Relaxed point defects in W2N3 (Cm)

Each is one defect in a periodic cell, named by the atoms that it adds and removes. Nearby atoms may have rearranged, and its site needn't be the most stable one. Unless it was free, the lattice is the bulk crystal's, which may come from another functional.

O in place of one N atom (N47OW32), relaxed in r2SCAN:
80
Lattice="-9.9825 0 -0.0009 1.6808 8.5913 -5.0704 1.6808 -8.5913 -5.0704" pbc="T T T"
N -5.79 -1.361 -8.798
N -0.825 -1.35 -8.785
O -3.232 0 -8.779
N 1.782 0 -8.78
N -5.79 1.361 -8.798
N -0.825 1.35 -8.785
W -4.106 -4.301 -7.423
W 0.885 -4.295 -7.42
W -6.585 0 -7.418
W -1.496 0 -7.363
W -4.106 4.301 -7.423
W 0.885 4.295 -7.42
N -4.925 -5.727 -6.279
N 0.071 -5.726 -6.273
N -7.493 -4.293 -6.256
N -2.501 -4.3 -6.257
N -4.914 -2.868 -6.274
N 0.076 -2.869 -6.265
N -7.405 -1.428 -6.272
N -2.404 -1.424 -6.279
N -4.979 0 -6.263
N 0.035 0 -6.254
N -7.405 1.428 -6.272
N -2.404 1.424 -6.279
N -4.914 2.868 -6.274
N 0.076 2.869 -6.265
N -7.493 4.293 -6.256
N -2.501 4.3 -6.257
N -4.925 5.727 -6.279
N 0.071 5.726 -6.273
W -5.809 -4.295 -5.071
W -0.819 -4.299 -5.068
W -8.283 0 -5.062
W -3.302 0 -5.07
W -5.809 4.295 -5.071
W -0.819 4.299 -5.068
W -5.791 -7.128 -4.961
W -3.275 -2.85 -4.951
W -3.275 2.85 -4.951
W -5.791 7.128 -4.961
W -0.783 -7.147 -4.944
W -8.272 -5.741 -4.947
W -3.284 -5.747 -4.947
W -8.265 -2.849 -4.945
W -0.775 -1.455 -4.936
W -5.764 -1.448 -4.95
W -5.764 1.448 -4.95
W -0.775 1.455 -4.936
W -8.265 2.849 -4.945
W -8.272 5.741 -4.947
W -3.284 5.747 -4.947
W -0.783 7.147 -4.944
N -4.991 -5.661 -3.729
N 0.008 -5.658 -3.723
N -7.39 -4.294 -3.709
N -2.403 -4.299 -3.71
N -4.977 -2.938 -3.725
N 0.012 -2.94 -3.718
N -7.463 -1.361 -3.719
N -2.481 -1.362 -3.723
N -4.887 0 -3.711
N 0.103 0 -3.703
N -7.463 1.361 -3.719
N -2.481 1.362 -3.723
N -4.977 2.938 -3.725
N 0.012 2.94 -3.718
N -7.39 4.294 -3.709
N -2.403 4.299 -3.71
N -4.991 5.661 -3.729
N 0.008 5.658 -3.723
W -8.282 0 -2.362
W -3.291 0 -2.358
N -9.093 -1.435 -1.207
N -4.106 -1.421 -1.196
N -6.683 0 -1.165
N -1.687 0 -1.185
N -9.093 1.435 -1.207
N -4.106 1.421 -1.196
W -4.999 0 -0.006
W -0.001 0 -0.002

P in place of one N atom (N47PW32), relaxed in r2SCAN:
80
Lattice="-9.9825 0 -0.0009 1.6808 8.5913 -5.0704 1.6808 -8.5913 -5.0704" pbc="T T T"
N -5.754 -1.382 -8.832
N -0.808 -1.356 -8.791
N -3.203 -0.003 -8.796
N 1.801 -0.039 -8.82
N -5.749 1.331 -8.838
N -0.796 1.351 -8.784
W -4.079 -4.295 -7.411
W 0.886 -4.291 -7.389
W -6.506 -0.154 -7.426
W -1.609 -0.001 -7.416
W -4.097 4.281 -7.413
W 0.828 4.391 -7.391
P -7.538 1.687 -6.669
N -4.894 -5.722 -6.274
N -4.895 -2.872 -6.252
N -7.395 -1.482 -6.254
N -2.409 -1.436 -6.26
N -0.013 -0.01 -6.259
N -2.416 1.428 -6.261
N -4.902 2.862 -6.265
N -4.91 5.716 -6.279
N 0.043 5.759 -6.262
N 0.082 -5.726 -6.244
N -7.486 -4.298 -6.245
N -2.478 -4.297 -6.24
N 0.075 -2.87 -6.24
N -4.957 -0.032 -6.241
N 0.033 2.917 -6.233
N -7.52 4.35 -6.223
N -2.504 4.294 -6.239
W -5.793 -4.302 -5.063
W -3.296 -0.006 -5.057
W 1.679 -0.017 -5.103
W -5.808 4.301 -5.063
W -5.756 -7.151 -4.969
W -0.802 -4.309 -5.035
W -5.755 1.446 -4.967
W -0.842 4.31 -5.038
W -5.754 7.143 -4.977
W -0.766 -7.157 -4.937
W -8.248 -5.759 -4.94
W -3.263 -5.746 -4.939
W -8.26 -2.86 -4.925
W -3.266 -2.853 -4.932
W -5.757 -1.46 -4.924
W -0.777 -1.449 -4.932
W -0.785 1.45 -4.936
W -3.278 2.85 -4.93
W -8.314 2.924 -4.874
W -3.281 5.746 -4.941
W -8.267 5.761 -4.942
W -0.781 7.147 -4.947
N -7.479 1.366 -3.754
N -4.97 -5.664 -3.722
N 0.042 -5.697 -3.675
N -7.373 -4.31 -3.698
N -2.391 -4.302 -3.687
N -4.966 -2.949 -3.712
N 0.014 -2.938 -3.691
N -7.459 -1.357 -3.722
N -2.478 -1.361 -3.712
N -4.886 -0.011 -3.703
N 0.104 0.006 -3.715
N -2.483 1.36 -3.713
N -4.984 2.945 -3.715
N -0.039 2.94 -3.682
N -7.37 4.342 -3.678
N -2.414 4.306 -3.687
N -4.977 5.661 -3.728
N 0.002 5.668 -3.703
W -8.266 0.008 -2.375
W -3.295 0.007 -2.34
N -9.078 -1.429 -1.225
N -4.101 -1.43 -1.201
N -6.658 0.002 -1.21
N -1.681 0 -1.201
N -9.078 1.434 -1.225
N -4.089 1.435 -1.195
W -9.967 -0.002 -0.028
W -4.984 0.001 -0.002

S in place of one N atom (N47SW32), relaxed in r2SCAN:
80
Lattice="-9.9825 0 -0.0009 1.6808 8.5913 -5.0704 1.6808 -8.5913 -5.0704" pbc="T T T"
W -1.64 0.002 -10.119
N -5.84 -1.375 -8.826
N -0.797 -1.358 -8.78
N 1.77 0.002 -8.786
N -5.84 1.378 -8.826
N -0.797 1.361 -8.78
S -3.461 0.002 -8.475
W -4.091 -4.285 -7.44
W 0.884 -4.28 -7.423
W -6.629 0.002 -7.422
W -4.091 4.289 -7.439
W 0.883 4.283 -7.422
W -1.375 0.002 -7.328
N -4.912 -5.701 -6.307
N 0.06 -5.713 -6.286
N -7.492 -4.277 -6.267
N -2.493 -4.29 -6.263
N -4.895 -2.85 -6.284
N 0.087 -2.858 -6.255
N -7.398 -1.425 -6.263
N -4.98 0.002 -6.264
N -7.398 1.429 -6.263
N -4.895 2.854 -6.284
N 0.086 2.861 -6.255
N -7.492 4.28 -6.267
N -2.493 4.294 -6.263
N -4.912 5.704 -6.307
N 0.06 5.716 -6.286
N -2.343 -1.418 -6.243
N 0.125 0.002 -6.201
N -2.343 1.421 -6.243
W -5.803 -4.275 -5.09
W -0.816 -4.292 -5.07
W -3.277 0.002 -5.057
W -5.803 4.279 -5.09
W -0.816 4.296 -5.07
W -5.824 -7.081 -5.016
W -0.789 -7.14 -4.956
W -8.286 -5.73 -4.967
W -3.28 -5.742 -4.958
W -8.25 0.002 -5.029
W -8.286 5.733 -4.967
W -3.281 5.746 -4.958
W -5.824 7.085 -5.016
W -0.789 7.143 -4.956
W -8.254 -2.846 -4.938
W -3.262 -2.843 -4.949
W -0.75 -1.453 -4.905
W -5.748 -1.444 -4.95
W -5.748 1.447 -4.95
W -0.75 1.457 -4.905
W -8.254 2.85 -4.938
W -3.262 2.847 -4.95
N -4.99 -5.64 -3.761
N -4.99 5.644 -3.761
N 0.005 -5.657 -3.733
N -7.382 -4.296 -3.72
N -2.402 -4.301 -3.715
N -4.964 -2.935 -3.731
N 0.025 -2.949 -3.706
N -7.441 -1.37 -3.704
N -2.47 -1.363 -3.707
N -4.876 0.002 -3.713
N 0.124 0.002 -3.682
N -7.441 1.374 -3.704
N -2.471 1.366 -3.707
N -4.964 2.938 -3.731
N 0.025 2.953 -3.706
N -7.382 4.299 -3.72
N -2.402 4.305 -3.715
N 0.005 5.661 -3.733
W -3.302 0.001 -2.354
W -8.273 0.002 -2.346
N -9.133 -1.432 -1.24
N -4.119 -1.422 -1.194
N -6.676 0.002 -1.176
N -1.7 0.002 -1.191
N -9.133 1.435 -1.239
N -4.119 1.425 -1.194
W -0.025 0.002 -0.018

H in place of one N atom (HN47W32), relaxed in r2SCAN:
80
Lattice="-9.9825 0 -0.0009 1.6808 8.5913 -5.0704 1.6808 -8.5913 -5.0704" pbc="T T T"
W 3.327 -0.032 -10.105
N -5.813 -1.375 -8.78
N -0.815 -1.361 -8.79
N -3.212 0.037 -8.784
N 1.752 -0.035 -8.765
N -0.793 1.358 -8.791
H -5.444 1.832 -8.839
W -4.095 -4.291 -7.424
W 0.871 -4.329 -7.421
W -6.668 -0.109 -7.398
W -1.607 -0.002 -7.416
W -4.087 4.319 -7.41
W 0.891 4.285 -7.411
N -4.906 -5.731 -6.284
N 0.085 -5.744 -6.272
N -7.494 -4.303 -6.26
N -2.492 -4.297 -6.258
N -4.908 -2.862 -6.271
N 0.078 -2.882 -6.266
N -7.432 -1.459 -6.261
N -2.419 -1.432 -6.277
N -5.009 0.008 -6.285
N -0.008 -0.003 -6.253
N -7.405 1.415 -6.296
N -2.419 1.431 -6.271
N -4.913 2.871 -6.282
N 0.074 2.858 -6.275
N -7.489 4.292 -6.26
N -2.498 4.298 -6.255
N -4.919 5.738 -6.264
N 0.074 5.716 -6.274
W -3.311 -8.588 -5.069
W -5.793 -4.289 -5.075
W -0.807 -4.305 -5.068
W -3.318 0.001 -5.079
W 1.674 -0.001 -5.059
W -5.806 4.297 -5.071
W -0.815 4.288 -5.069
W -5.733 -7.09 -4.958
W -3.27 -2.847 -4.95
W -5.777 1.443 -4.956
W -8.265 2.84 -4.953
W -0.767 -7.155 -4.936
W -8.22 -5.727 -4.942
W -3.262 -5.739 -4.944
W -8.274 -2.863 -4.938
W -5.771 -1.445 -4.944
W -0.782 -1.45 -4.946
W -0.784 1.443 -4.945
W -3.281 2.845 -4.948
W -8.27 5.73 -4.945
W -3.284 5.744 -4.942
W -0.798 7.129 -4.946
W -5.78 7.164 -4.935
N 0.038 -5.659 -3.719
N -4.953 -5.634 -3.715
N -7.377 -4.294 -3.707
N -2.388 -4.297 -3.713
N -4.974 -2.931 -3.72
N 0.006 -2.943 -3.719
N -7.485 -1.365 -3.722
N -2.488 -1.358 -3.728
N -4.897 0.002 -3.723
N 0.093 0.001 -3.703
N -7.479 1.358 -3.728
N -2.492 1.354 -3.723
N -4.983 2.934 -3.729
N 0.014 2.929 -3.722
N -7.385 4.288 -3.713
N -2.399 4.292 -3.706
N 0.004 5.64 -3.726
N -4.985 5.658 -3.718
W -8.294 -0.011 -2.32
W -3.273 -0.007 -2.344
N -9.088 -1.436 -1.195
N -4.108 -1.431 -1.202
N -6.674 -0.006 -1.195
N -1.692 -0.009 -1.181
N -4.085 1.425 -1.194
N -9.088 1.413 -1.138

F in place of one N atom (FN47W32), relaxed in r2SCAN:
80
Lattice="-9.9825 0 -0.0009 1.6808 8.5913 -5.0704 1.6808 -8.5913 -5.0704" pbc="T T T"
N -5.822 -1.359 -8.811
N -0.814 -1.363 -8.794
N -3.203 0.014 -8.783
N 1.756 -0.033 -8.788
N -0.791 1.355 -8.797
F -5.53 1.708 -8.462
W -4.096 -4.295 -7.426
W 0.882 -4.311 -7.431
W -6.661 -0.082 -7.424
W -1.6 0 -7.413
W -4.094 4.32 -7.411
W 0.89 4.289 -7.413
N -4.911 -5.732 -6.283
N 0.099 -5.739 -6.27
N -7.494 -4.306 -6.264
N -2.491 -4.298 -6.267
N -4.914 -2.865 -6.278
N 0.08 -2.876 -6.273
N -7.422 -1.44 -6.282
N -2.419 -1.432 -6.283
N -5.012 -0.001 -6.275
N -0.004 -0.002 -6.256
N -7.409 1.417 -6.295
N -2.423 1.43 -6.277
N -4.908 2.88 -6.263
N 0.071 2.858 -6.28
N -7.488 4.287 -6.265
N -2.503 4.296 -6.259
N -4.92 5.737 -6.273
N 0.067 5.714 -6.281
W -5.798 -4.294 -5.076
W -0.807 -4.304 -5.074
W -3.321 -0.002 -5.085
W 1.676 0.003 -5.068
W -5.808 4.298 -5.071
W -0.819 4.286 -5.074
W 1.626 8.529 -5.095
W -3.261 -5.738 -4.951
W -3.273 -2.849 -4.958
W -5.772 -1.446 -4.951
W -5.779 1.443 -4.957
W -8.268 2.84 -4.958
W -8.271 5.723 -4.956
W -0.806 7.124 -4.954
W -0.773 -7.158 -4.95
W -5.715 -7.123 -4.939
W -8.255 -5.722 -4.94
W -8.271 -2.851 -4.949
W -0.783 -1.45 -4.949
W -0.786 1.444 -4.95
W -3.282 2.846 -4.946
W -3.287 5.743 -4.945
W -5.775 7.163 -4.946
N 0.023 -5.661 -3.723
N -4.944 -5.641 -3.73
N -7.387 -4.282 -3.722
N -2.389 -4.297 -3.723
N -4.976 -2.936 -3.728
N 0.006 -2.942 -3.725
N -7.484 -1.359 -3.732
N -2.489 -1.36 -3.737
N -4.9 -0.002 -3.723
N 0.093 0.004 -3.705
N -7.483 1.362 -3.733
N -2.494 1.352 -3.728
N -4.985 2.936 -3.725
N 0.011 2.929 -3.727
N -7.389 4.287 -3.718
N -2.399 4.289 -3.708
N 0.003 5.639 -3.73
N -4.991 5.66 -3.719
W -3.291 -0.008 -2.357
W -8.31 -0.001 -2.334
N -9.093 -1.448 -1.224
N -4.114 -1.436 -1.209
N -6.678 0.008 -1.186
N -1.706 -0.023 -1.205
N -4.091 1.425 -1.2
N -9.087 1.415 -1.103
W -4.99 0.001 -0.001

Cl in place of one N atom (ClN47W32), relaxed in r2SCAN:
80
Lattice="-9.9825 0 -0.0009 1.6808 8.5913 -5.0704 1.6808 -8.5913 -5.0704" pbc="T T T"
N -5.834 -1.379 -8.825
N -0.811 -1.352 -8.791
N 1.773 0 -8.789
N -5.834 1.379 -8.825
N -0.811 1.352 -8.791
Cl -3.528 0 -8.386
W -4.105 -4.284 -7.441
W 0.878 -4.282 -7.426
W -6.637 0 -7.412
W -1.34 0 -7.353
W -4.105 4.284 -7.441
W 0.878 4.282 -7.426
N -4.923 -5.707 -6.31
N 0.06 -5.716 -6.289
N -7.497 -4.278 -6.266
N -2.501 -4.292 -6.265
N -4.9 -2.85 -6.281
N 0.082 -2.86 -6.259
N -7.404 -1.427 -6.262
N -2.347 -1.411 -6.251
N -7.404 1.427 -6.262
N -2.347 1.411 -6.251
N -4.9 2.85 -6.281
N 0.082 2.86 -6.259
N -7.497 4.278 -6.266
N -2.501 4.292 -6.265
N -4.923 5.707 -6.31
N 0.06 5.716 -6.289
N -4.998 0 -6.236
N 0.119 0 -6.198
W -5.807 -4.279 -5.09
W -0.819 -4.295 -5.074
W -3.278 0 -5.055
W -5.807 4.279 -5.09
W -0.819 4.295 -5.074
W -5.833 -7.082 -5.02
W -0.784 -7.139 -4.961
W -8.287 -5.73 -4.967
W -3.286 -5.749 -4.965
W -3.264 -2.844 -4.951
W -8.253 0 -5.024
W -3.264 2.844 -4.951
W -8.287 5.73 -4.967
W -3.286 5.749 -4.965
W -5.833 7.082 -5.02
W -0.784 7.139 -4.961
W -8.259 -2.847 -4.939
W -0.756 -1.453 -4.908
W -5.754 -1.448 -4.941
W -5.754 1.448 -4.941
W -0.756 1.453 -4.908
W -8.259 2.847 -4.939
N -5 -5.65 -3.765
N -5 5.65 -3.765
N 0.006 -5.659 -3.737
N -7.387 -4.297 -3.721
N -2.406 -4.309 -3.72
N 0.02 -2.951 -3.709
N -4.966 -2.942 -3.73
N -7.443 -1.374 -3.7
N -2.472 -1.365 -3.709
N -4.877 0 -3.704
N 0.121 0 -3.68
N -7.443 1.374 -3.7
N -2.472 1.365 -3.709
N -4.966 2.942 -3.73
N 0.02 2.951 -3.709
N -7.387 4.297 -3.721
N -2.406 4.309 -3.72
N 0.006 5.659 -3.737
W -3.305 0 -2.352
W -8.27 0 -2.346
N -4.109 -1.451 -1.213
N -9.13 -1.438 -1.242
N -6.659 0 -1.163
N -1.692 0 -1.194
N -9.13 1.438 -1.242
N -4.109 1.451 -1.213
W -4.971 0 -0.034
W -0.021 0 -0.017
